Relaxed structures from a DFT study of N on O's site next to interstitial Zn in ZnO (P63mc)

They can include metastable forms, forms that only their symmetry keeps from distorting, and reference structures, such as a clean host or a free molecule. Many lattices were held, and may come from another functional. Learned potentials proposed many of the starting structures, and made any amorphous part.

A supercell with the defect (1 N, 69 O and 71 Zn atoms, charge +2, net moment 1 μB), relaxed in HSE06:
141
Lattice="0 11.2078 -5.2115 8.0885 -8.4059 -5.2115 -8.0885 -8.4059 -5.2115" pbc="T T T"
O -0.02 -9.323 -13.692
O 0.071 -3.69 -13.449
Zn -0.017 -7.466 -13.056
Zn -1.603 -4.659 -13.05
Zn -3.249 -1.882 -13.023
Zn 3.276 -1.848 -12.958
Zn 1.639 -4.8 -12.853
Zn -0.117 -1.793 -12.829
O -1.601 -10.298 -11.057
O 1.618 -10.153 -11.119
O -0.005 -7.452 -11.083
O 3.218 -7.449 -11.091
O -1.61 -4.661 -11.064
O 1.616 0.891 -11.086
O 4.828 0.906 -11.058
O -4.84 0.954 -11.068
O 0.061 -13.088 -11.039
O -3.231 -7.474 -11.042
O -3.224 -1.868 -11.046
O 3.225 -1.868 -11.02
O -1.595 0.911 -11.043
O 1.635 -4.692 -10.943
O -0.002 -1.851 -10.919
Zn 1.691 -11.945 -10.583
Zn -4.846 -0.93 -10.462
Zn -6.446 1.871 -10.466
Zn -1.604 -12.151 -10.4
Zn -0.031 -9.3 -10.435
Zn 1.606 -6.578 -10.373
Zn -1.613 -6.52 -10.437
Zn -0.008 -3.752 -10.386
Zn -3.221 -3.738 -10.429
Zn 3.241 -3.724 -10.361
Zn 4.855 -0.94 -10.397
Zn -3.2 1.831 -10.417
Zn 0.021 1.838 -10.399
Zn 3.217 1.841 -10.414
Zn 6.438 1.834 -10.434
Zn -1.647 -0.925 -10.349
Zn 1.634 -0.925 -10.343
Zn 1.291 -14.184 -9.532
O 1.579 -12.296 -8.557
O -3.229 -9.352 -8.458
O 0.007 -9.376 -8.462
O 3.211 -9.38 -8.461
O -1.593 -6.545 -8.46
O 4.755 -6.518 -8.499
O 6.452 -3.731 -8.451
O -4.834 -0.919 -8.486
O -6.472 1.87 -8.497
O 6.467 1.888 -8.468
O -4.941 4.7 -8.48
O -1.632 -12.139 -8.432
O -4.846 -6.55 -8.403
O 1.597 -6.56 -8.418
O -6.442 -3.707 -8.44
O -3.221 -3.748 -8.446
O 0.004 -3.744 -8.415
O 3.233 -3.73 -8.402
O -1.627 -0.916 -8.383
O 1.626 -0.917 -8.382
O 4.852 -0.924 -8.428
O -3.237 1.892 -8.441
O 0.001 1.863 -8.415
O 3.223 1.859 -8.432
O -1.625 4.663 -8.431
O 1.611 4.654 -8.416
O 4.859 4.661 -8.446
Zn -3.183 -7.495 -7.859
Zn -6.468 -1.8 -7.896
Zn -4.833 -10.298 -7.841
Zn -1.623 -10.268 -7.805
Zn 1.603 -10.321 -7.84
Zn 4.828 -10.308 -7.815
Zn -0.004 -7.506 -7.8
Zn 3.189 -7.507 -7.797
Zn -4.829 -4.662 -7.836
Zn -1.605 -4.685 -7.809
Zn 1.617 -4.688 -7.8
Zn 4.842 -4.675 -7.802
Zn -3.247 -1.881 -7.831
Zn 0.002 -1.876 -7.817
Zn 3.244 -1.864 -7.788
Zn 6.465 -1.855 -7.822
Zn -4.845 0.929 -7.849
Zn 1.615 0.947 -7.758
Zn 4.853 0.947 -7.814
Zn -1.621 0.954 -7.782
Zn -0.004 3.727 -7.785
Zn 3.239 3.726 -7.81
Zn -3.254 3.757 -7.832
Zn -1.61 6.535 -7.82
Zn 1.616 6.529 -7.828
Zn 7.883 -6.646 -6.1
O 6.278 -7.56 -5.985
O -3.115 -7.521 -5.874
O -3.264 -1.886 -5.854
O -3.254 3.776 -5.866
O 0.01 9.386 -5.86
O 0.028 -7.513 -5.829
O 3.205 -7.505 -5.831
O -4.858 -4.682 -5.833
O -1.615 -4.687 -5.829
O 1.63 -4.691 -5.821
O 4.885 -4.685 -5.83
O 0.005 -1.884 -5.838
O 3.248 -1.879 -5.815
O -1.632 0.945 -5.784
O 1.604 0.943 -5.758
O -0.003 3.729 -5.784
O 3.241 3.731 -5.823
O -1.62 6.553 -5.845
O 1.614 6.551 -5.843
N -6.479 -7.308 -5.738
Zn -4.629 -6.582 -5.287
Zn -1.626 -0.969 -5.277
Zn -3.278 1.912 -5.264
Zn 1.615 -6.552 -5.186
Zn -1.536 -6.543 -5.193
Zn 4.786 -6.542 -5.2
Zn 0.014 -3.75 -5.217
Zn 3.248 -3.752 -5.214
Zn -3.21 -3.736 -5.21
Zn 1.62 -0.964 -5.231
Zn -4.825 -0.883 -5.222
Zn 4.87 -0.945 -5.226
Zn -0.018 1.87 -5.176
Zn 3.254 1.87 -5.211
Zn -1.633 4.691 -5.228
Zn 1.634 4.687 -5.233
Zn -0.004 7.496 -5.246
O -1.644 -1.01 -3.294
O -3.244 -3.761 -3.239
O 3.236 -3.753 -3.233
O -0.001 -3.749 -3.236
O 1.616 -0.964 -3.235
O -0.045 1.851 -3.079
Zn -1.816 0.831 -2.799
Zn 1.665 0.872 -2.713
Zn 0.008 3.84 -2.691
Zn -0.016 -1.889 -2.63
